Relaxed crystal structures

Gd2Si2O7 (Pnma), relaxed in r2SCAN+rVV10:
{"group": "Pnma", "cell": {"a": 13.793, "b": 8.278, "c": 5.043}, "sites": [["Gd", "8d", 0.1252, 0.0087, 0.1644], ["Si", "4c", 0.1803, 0.25, 0.6251], ["Si", "4c", 0.4601, 0.25, 0.1231], ["O", "4c", 0.0791, 0.25, 0.4444], ["O", "4c", 0.155, 0.25, 0.936], ["O", "4c", 0.3998, 0.25, 0.8488], ["O", "8d", 0.0478, 0.5832, 0.7878], ["O", "8d", 0.2318, 0.088, 0.5166]]}

GdO2 (C2/m), relaxed in r2SCAN+rVV10:
{"group": "C2/m", "cell": {"a": 6.558, "b": 3.895, "c": 6.313, "beta": 97.9}, "sites": [["Gd", "4i", 0.3029, 0, 0.2695], ["O", "4i", 0.651, 0, 0.3574], ["O", "4i", 0.9186, 0, 0.071]]}

Gd4O3(O2)3 (Cm), relaxed in r2SCAN+rVV10:
{"group": "Cm", "cell": {"a": 6.797, "b": 3.809, "c": 13.422, "beta": 93.42}, "sites": [["Gd", "2a", 0.2786, 0, 0.124], ["Gd", "2a", 0.6855, 0, 0.874], ["Gd", "2a", 0.2146, 0, 0.5907], ["Gd", "2a", 0.6284, 0, 0.3376], ["O", "2a", 0.6098, 0, 0.1674], ["O", "2a", 0.3547, 0, 0.8399], ["O", "2a", 0.8908, 0, 0.0304], ["O", "2a", 0.0728, 0, 0.9754], ["O", "2a", 0.2977, 0, 0.3023], ["O", "2a", 0.8358, 0, 0.4939], ["O", "2a", 1.0189, 0, 0.4401], ["O", "2a", 0.5415, 0, 0.6175], ["O", "2a", 0.7083, 0, 0.692]]}

Gd2O5 (C2/m), relaxed in r2SCAN+rVV10:
{"group": "C2/m", "cell": {"a": 6.454, "b": 3.811, "c": 16.606, "beta": 100.56}, "sites": [["Gd", "4i", 0.1687, 0, 0.1995], ["Gd", "4i", 0.7908, 0, 0.4098], ["O", "4i", 0.0814, 0, 0.0246], ["O", "4i", 0.8144, 0, 0.164], ["O", "4i", 0.5585, 0, 0.2783], ["O", "4i", 0.3956, 0, 0.3307], ["O", "4i", 0.1434, 0, 0.4452]]}

Gd20O23(O2)7 (C2/m), relaxed in r2SCAN+rVV10:
{"group": "C2/m", "cell": {"a": 6.389, "b": 3.898, "c": 61.708, "beta": 88.7}, "sites": [["Gd", "4i", 0.6934, 0, 0.0235], ["Gd", "4i", 0.2853, 0, 0.0709], ["Gd", "4i", 0.9055, 0, 0.1169], ["Gd", "4i", 0.2323, 0, 0.164], ["Gd", "4i", 0.7437, 0, 0.2194], ["Gd", "4i", 0.07, 0, 0.2668], ["Gd", "4i", 0.581, 0, 0.3222], ["Gd", "4i", 0.9072, 0, 0.3695], ["Gd", "4i", 0.4183, 0, 0.4249], ["Gd", "4i", 0.7445, 0, 0.4723], ["O", "2a", 0, 0, 0], ["O", "4i", 0.337, 0, 0.0323], ["O", "4i", 0.9386, 0, 0.061], ["O", "4i", 0.5911, 0, 0.0939], ["O", "4i", 0.2456, 0, 0.1263], ["O", "4i", 0.8933, 0, 0.1546], ["O", "4i", 0.5806, 0, 0.1841], ["O", "4i", 0.3959, 0, 0.1992], ["O", "4i", 0.0829, 0, 0.2287], ["O", "4i", 0.7308, 0, 0.2575], ["O", "4i", 0.418, 0, 0.2869], ["O", "4i", 0.233, 0, 0.302], ["O", "4i", 0.9201, 0, 0.3315], ["O", "4i", 0.5681, 0, 0.3602], ["O", "4i", 0.2553, 0, 0.3897], ["O", "4i", 0.0702, 0, 0.4048], ["O", "4i", 0.7574, 0, 0.4342], ["O", "4i", 0.4053, 0, 0.463], ["O", "4i", 0.0925, 0, 0.4925]]}

SiO2 (I222), relaxed in r2SCAN+rVV10:
{"group": "I222", "cell": {"a": 18.974, "b": 14.137, "c": 7.48}, "sites": [["Si", "4e", 0.1531, 0, 0], ["Si", "8k", 0.0835, 0.2019, -0.0091], ["Si", "8k", 0.2728, 0.006, 0.293], ["Si", "8k", 0.3243, 0.212, 0.1938], ["Si", "8k", 0.3245, 0.1922, 0.7815], ["O", "4g", 0, 0.214, 0], ["O", "4f", 0.2501, 0, 0.5], ["O", "8k", 0.1034, 0.0917, 0.0054], ["O", "8k", 0.2018, -0.002, 0.1763], ["O", "8k", 0.2536, 0.2716, 0.2322], ["O", "8k", 0.1567, 0.2816, 0.4849], ["O", "8k", 0.1182, 0.2593, 0.1542], ["O", "8k", 0.111, 0.2435, 0.803], ["O", "8k", 0.313, 0.1038, 0.254], ["O", "8k", 0.3264, 0.0787, 0.7567]]}

SiO2 (Immm), relaxed in r2SCAN:
{"group": "Immm", "cell": {"a": 7.508, "b": 14.223, "c": 19}, "sites": [["Si", "4i", 0, 0, 0.1541], ["Si", "8l", 0, 0.2007, 0.0837], ["Si", "8m", 0.2936, 0, 0.2736], ["Si", "16o", 0.2064, 0.202, 0.3248], ["O", "4g", 0, 0.2107, 0], ["O", "4j", 0.5, 0, 0.2504], ["O", "8k", 0.25, 0.25, 0.25], ["O", "8l", 0, 0.0912, 0.1047], ["O", "8l", 0, 0.2176, 0.3439], ["O", "8m", 0.176, 0, 0.2028], ["O", "16o", 0.1761, 0.2507, 0.1143], ["O", "16o", 0.2498, 0.0912, 0.3208]]}
